Relaxed surfaces of Ag3Sn5P6 (I-43m)

Miller indices refer to the conventional cell with roughly a = 10.8 Å. A slab's termination, or an adsorbate's site, needn't be the most stable one. Unless it was free, the lattice is the bulk crystal's, which may come from another functional.

A (100) slab (12 Ag, 24 P and 20 Sn atoms), relaxed in r2SCAN with the first 23 atoms held:
56
Lattice="10.9248 0 0 0 10.9248 0 0 0 23.9862" pbc="T T F"
P 6.801 1.627 9.985
P 9.298 4.124 9.985
P 1.627 6.801 9.985
P 4.124 9.298 9.985
Sn 2.731 0 11.324
Sn 8.194 0 11.324
Sn 0 2.731 11.324
Ag 5.462 3.418 11.324
Ag 3.418 5.462 11.324
Ag 7.506 5.462 11.324
Ag 5.462 7.506 11.324
Sn 0 8.194 11.324
P 4.124 1.627 12.662
P 1.627 4.124 12.662
P 9.298 6.801 12.662
P 6.801 9.298 12.662
P 9.586 1.339 12.951
P 1.339 9.586 12.951
Ag 5.462 5.462 13.368
Sn 7.791 3.134 13.652
Sn 3.134 7.791 13.652
Sn 5.462 0 14.055
Sn 0 5.462 14.055
P 4.924 3.366 6.647
P 3.366 4.924 6.647
P 7.558 6.001 6.647
P 6.001 7.558 6.647
P 6.651 4.273 7.652
P 4.273 6.651 7.652
Sn 8.52 2.405 8.177
Sn 2.405 8.52 8.177
Sn 5.462 0 8.412
Sn 0 5.462 8.412
Ag 0 0 8.693
Sn 3.44 3.44 8.982
Sn 7.485 7.485 8.982
Ag 5.462 5.462 9.528
P 1.546 1.546 9.644
P 9.379 9.379 9.644
Ag 0 0 14.35
Sn 2.498 2.498 14.519
Sn 8.427 8.427 14.519
P 4.206 4.206 15.339
P 6.719 6.719 15.339
P 6.97 1.408 15.475
P 9.516 3.955 15.475
P 1.408 6.97 15.475
P 3.955 9.516 15.475
Ag 2.044 0.041 16.09
Ag 0.041 2.044 16.09
Ag 10.883 8.88 16.09
Ag 8.88 10.883 16.09
Sn 5.712 3.002 17.069
Sn 7.923 5.213 17.069
Sn 3.002 5.712 17.069
Sn 5.213 7.923 17.069

A (100) slab (12 Ag, 24 P and 20 Sn atoms), relaxed in r2SCAN:
56
Lattice="10.9248 0 0 0 10.9248 0 0 0 26.1303" pbc="T T F"
Sn 7.564 3.283 7.346
Sn 0 5.462 7.301
Sn 3.361 7.642 7.346
P 6.942 1.285 8.783
P 9.637 3.886 8.837
P 4.652 4.709 8.759
P 6.273 6.216 8.759
P 1.288 7.039 8.837
P 3.983 9.64 8.783
Ag 0 0 9.39
Sn 5.57 2.723 10.225
Sn 5.355 8.202 10.225
Sn 8.14 5.307 10.332
Sn 2.785 5.617 10.332
Ag 8.487 0.454 10.584
Ag 2.438 10.471 10.584
Ag 10.589 2.394 10.674
Ag 0.336 8.531 10.674
P 3.88 1.369 11.587
P 1.389 3.941 11.618
P 9.536 6.984 11.618
P 7.044 9.556 11.587
P 6.784 4.054 12.035
P 4.141 6.871 12.035
Ag 0 0 12.319
Sn 8.576 2.361 12.768
Sn 2.349 8.564 12.768
Sn 5.462 0 13.018
Sn 0 5.462 13.113
Sn 3.113 3.101 13.362
Sn 7.811 7.823 13.362
Ag 5.462 5.462 13.811
P 1.321 1.408 14.096
P 9.604 9.517 14.096
P 6.852 1.521 14.512
P 9.343 4.094 14.544
P 1.582 6.831 14.544
P 4.073 9.404 14.512
Ag 5.127 3.069 15.457
Ag 3.024 5.008 15.546
Ag 7.9 5.916 15.546
Ag 5.798 7.856 15.457
Sn 2.678 0.155 15.798
Sn 8.247 10.77 15.798
Sn 0.108 2.74 15.905
Sn 10.817 8.185 15.905
Ag 5.462 5.462 16.74
P 4.175 1.576 17.293
P 1.48 4.177 17.347
P 9.445 6.748 17.347
P 6.75 9.348 17.293
P 10.114 0.754 17.371
P 0.811 10.171 17.371
Sn 5.462 0 18.83
Sn 2.101 2.179 18.784
Sn 8.824 8.746 18.784

A (111) slab (24 Ag, 48 P and 40 Sn atoms), relaxed in r2SCAN with the first 56 atoms held:
112
Lattice="15.45 0 0 7.725 13.3801 0 0 0 25.5293" pbc="T T F"
P 5.959 3.441 10.354
P 9.491 3.441 10.354
P 7.725 6.499 10.354
P 11.791 6.808 10.416
P 19.109 6.808 10.416
P 15.45 13.145 10.416
P 13.684 3.205 10.687
P 17.216 3.205 10.687
P 9.618 10.248 10.687
P 21.282 10.248 10.687
P 11.384 13.307 10.687
P 19.516 13.307 10.687
Ag 14.005 8.086 10.927
Ag 16.895 8.086 10.927
Ag 15.45 10.589 10.927
Sn 15.45 5.118 11.092
Sn 12.157 10.821 11.092
Sn 18.743 10.821 11.092
Sn 5.794 1.115 11.324
Sn 9.656 1.115 11.324
Sn 3.862 4.46 11.324
Sn 11.587 4.46 11.324
Sn 5.794 7.805 11.324
Sn 9.656 7.805 11.324
Ag 1.445 0.834 11.721
Ag 14.005 0.834 11.721
Ag 7.725 11.711 11.721
Sn 7.725 4.46 12.022
P 13.684 7.901 13.507
P 17.216 7.901 13.507
P 15.45 10.959 13.507
P 15.45 4.225 13.57
P 11.384 11.268 13.57
P 19.516 11.268 13.57
P 5.832 1.328 13.84
P 9.618 1.328 13.84
P 4.066 4.386 13.84
P 11.384 4.386 13.84
P 5.959 7.665 13.84
P 9.491 7.665 13.84
Ag 15.45 1.669 14.081
Ag 9.17 12.546 14.081
Ag 21.73 12.546 14.081
Sn 3.293 1.901 14.245
Sn 12.157 1.901 14.245
Sn 7.725 9.578 14.245
Sn 13.519 5.575 14.478
Sn 17.381 5.575 14.478
Sn 11.587 8.92 14.478
Sn 19.312 8.92 14.478
Sn 13.519 12.265 14.478
Sn 17.381 12.265 14.478
Ag 7.725 2.791 14.875
Ag 6.28 5.294 14.875
Ag 9.17 5.294 14.875
Sn 15.45 8.92 15.176
P 3.8 2.194 6.764
P 11.65 2.194 6.764
P 7.725 8.993 6.764
P 14.303 5.579 7.028
P 16.597 5.579 7.028
P 11.983 9.597 7.028
P 18.917 9.597 7.028
P 13.13 11.584 7.028
P 17.77 11.584 7.028
P 15.45 1.924 7.288
P 9.391 12.418 7.288
P 21.509 12.418 7.288
Sn 12.169 7.026 7.761
Sn 18.731 7.026 7.761
Sn 15.45 12.708 7.761
Ag 5.473 3.16 8.081
Ag 9.977 3.16 8.081
Sn 13.546 3.309 8.083
Sn 17.354 3.309 8.083
Ag 7.725 7.06 8.081
Sn 9.638 10.077 8.083
Sn 21.261 10.077 8.083
Sn 11.543 13.375 8.083
Sn 19.357 13.375 8.083
Ag 15.45 7.195 8.692
Ag 13.956 9.783 8.692
Ag 16.944 9.783 8.692
Sn 0 0 8.993
P 15.45 2.451 16.604
P 9.848 12.155 16.604
P 21.052 12.155 16.604
P 3.968 2.291 16.743
P 11.482 2.291 16.743
P 7.725 8.799 16.743
Sn 0 0 16.836
Ag 6.147 3.549 17.006
Ag 9.303 3.549 17.006
P 13.417 5.655 17.012
P 17.483 5.655 17.012
Ag 7.725 6.282 17.006
P 11.606 8.792 17.012
P 19.294 8.792 17.012
P 13.639 12.313 17.012
P 17.261 12.313 17.012
Ag 15.45 7.062 17.248
Ag 13.841 9.849 17.248
Ag 17.059 9.849 17.248
Sn 7.725 0.76 17.305
Sn 4.521 6.31 17.305
Sn 10.929 6.31 17.305
Sn 3.83 0.095 18.115
Sn 11.62 0.095 18.115
Sn 1.998 3.269 18.115
Sn 13.452 3.269 18.115
Sn 5.893 10.015 18.115
Sn 9.557 10.015 18.115

A (211) slab (18 Ag, 36 P and 30 Sn atoms), relaxed in r2SCAN with the first 31 atoms held:
84
Lattice="9.4611 0 0 0 15.45 0 0 0 27.4396" pbc="T T F"
P 4.093 1.893 11.32
P 4.093 13.557 11.32
Ag 4.334 7.725 11.66
Sn 4.498 4.432 11.892
Sn 4.498 11.018 11.892
P 6.914 7.725 12.03
P 6.976 3.659 12.339
P 6.976 11.791 12.339
Ag 5.127 0 12.782
P 0.939 5.959 13.196
P 0.939 9.491 13.196
Sn 7.884 5.794 13.336
Sn 7.884 9.656 13.336
P 0.606 1.766 13.432
P 0.606 13.684 13.432
Ag 7.487 1.445 13.617
Ag 7.487 14.005 13.617
P 3.822 7.725 14.216
P 4.093 3.659 14.378
P 4.093 11.791 14.378
Sn 2.274 0 14.451
Sn 1.577 3.862 14.451
Sn 1.577 11.587 14.451
Sn 1.344 7.725 15.109
Ag 5.127 1.445 15.286
Ag 5.127 14.005 15.286
Sn 4.731 5.794 15.566
Sn 4.731 9.656 15.566
P 7.247 5.832 15.78
P 7.247 9.618 15.78
Ag 7.487 0 16.12
P 4.093 0 7.284
Sn 1.737 2.94 7.655
P 3.998 4.056 7.671
P 3.998 11.394 7.671
Sn 1.737 12.51 7.655
Ag 1.786 0 7.927
P 6.901 5.745 8.523
P 6.901 9.705 8.523
P 7.29 1.747 8.781
Sn 4.777 1.932 8.777
Sn 4.777 13.518 8.777
P 7.29 13.703 8.781
Ag 1.234 7.725 9.255
Ag 4.526 5.869 9.361
Ag 4.526 9.581 9.361
Sn 7.943 7.725 9.631
Sn 7.827 3.904 9.932
P 0.916 4.085 9.87
P 0.916 11.365 9.87
Sn 7.827 11.546 9.932
P 0.542 0 9.981
Sn 7.5 0 10.694
Ag 2.239 5.955 11.015
Ag 2.239 9.495 11.015
Sn 1.591 1.981 11.135
Sn 1.591 13.469 11.135
P 0.601 0 16.413
Sn 7.608 3.271 16.437
Sn 7.608 12.179 16.437
P 0.645 3.986 16.837
Ag 8.59 7.725 16.786
P 0.645 11.464 16.837
P 4.129 1.871 17.655
Ag 1.403 6.272 17.701
Ag 1.403 9.178 17.701
P 4.129 13.579 17.655
Sn 1.628 1.84 17.775
Sn 1.628 13.61 17.775
P 3.906 5.876 17.961
P 3.906 9.574 17.961
P 6.977 0 18.585
P 7.186 3.938 18.946
P 7.186 11.512 18.946
Ag 7.945 6.309 19.009
Ag 7.945 9.141 19.009
Sn 5.302 7.725 19.142
Sn 4.566 3.78 19.418
Sn 4.566 11.67 19.418
Sn 4.48 0 19.468
Sn 8.048 1.788 20
Sn 8.048 13.662 20
P 1.112 1.087 20.228
P 1.112 14.363 20.228

A (310) slab (18 Ag, 36 P and 30 Sn atoms), relaxed in r2SCAN with the first 28 atoms held:
84
Lattice="10.9248 0 0 -5.4624 17.2736 0 0 0 24.2635" pbc="T T F"
P -1.339 13.58 10.655
Sn 0 0.864 10.763
P -1.627 5.148 10.78
Sn 5.462 9.5 10.763
Ag 5.462 1.516 10.98
P 4.124 13.762 11.02
Sn 2.328 11.837 11.117
P 1.339 7.881 11.387
Ag 3.418 3.455 11.627
Ag 7.506 3.455 11.627
P 6.801 7.517 11.57
P 1.339 16.666 11.684
P -4.124 16.302 11.866
Sn -3.134 12.346 12.136
P -1.339 10.421 12.234
Ag 5.462 5.394 12.273
P 9.298 1.762 12.473
Sn 0 6.046 12.49
Sn 0 14.683 12.49
P 4.124 10.604 12.599
Sn 3.134 0.509 13.099
Ag 5.462 14.465 13.142
P 1.627 4.301 13.32
Sn -2.731 8.637 13.354
Sn 2.731 8.637 13.354
P 1.627 12.972 13.388
Ag 5.462 2.808 13.566
Sn 3.134 16.764 13.609
Sn 5.076 6.707 6.866
P 8.602 4.076 7.315
P 3.177 12.636 7.394
P 3.399 4.75 7.54
Sn 0.745 17.161 7.471
Sn 2.605 1.993 7.583
P 1.636 13.998 8.098
P -4.689 15.384 8.104
P 7.032 5.347 8.239
P 1.639 5.972 8.181
Ag 0.388 8.285 8.253
Ag 2.382 10.394 8.453
P 4.614 16.835 8.663
Sn 7.445 2.331 8.834
Sn -0.178 4.319 8.911
P 4.09 8.466 8.864
Ag -1.872 10.028 8.888
Sn 5.256 13.096 8.903
Ag 0.134 12.204 9.048
P 4.233 0.376 9.061
Sn 8.397 7.216 9.502
Ag 5.278 4.14 9.65
P 6.984 11.308 9.773
Sn -2.742 15.673 9.837
P 1.505 2.678 9.869
Sn 2.751 15.489 9.862
Sn 3.208 6.379 10.205
Ag 0.345 9.886 10.45
P 4.202 6.785 14.073
P -1.687 15.517 14.147
Sn -0.076 11.33 14.239
Ag 5.82 11.468 14.228
Sn 0.035 2.606 14.275
P -1.501 6.693 14.444
Sn 7.632 4.615 14.596
Ag -3.329 13.704 14.808
P 6.717 0.662 15.048
P 1.653 0.888 15.212
Ag 5.502 16.269 15.264
P 7.062 9.598 15.396
P 1.558 9.686 15.39
Sn 2.423 5.497 15.491
P 4.428 3.789 15.697
Ag 4.823 13.572 15.684
Ag 0.325 7.608 15.788
Ag 2.052 13.303 15.867
P 9.383 3.362 16.06
P -1.437 12.512 16.123
Sn 5.253 7.703 16.219
Sn -0.397 16.261 16.197
Sn 3.698 10.823 16.364
Sn 8.765 0.904 16.576
P 6.007 5.011 16.631
Sn -1.714 9.957 16.904
Sn 3.396 1.642 17.103
P 0.034 13.751 17.2
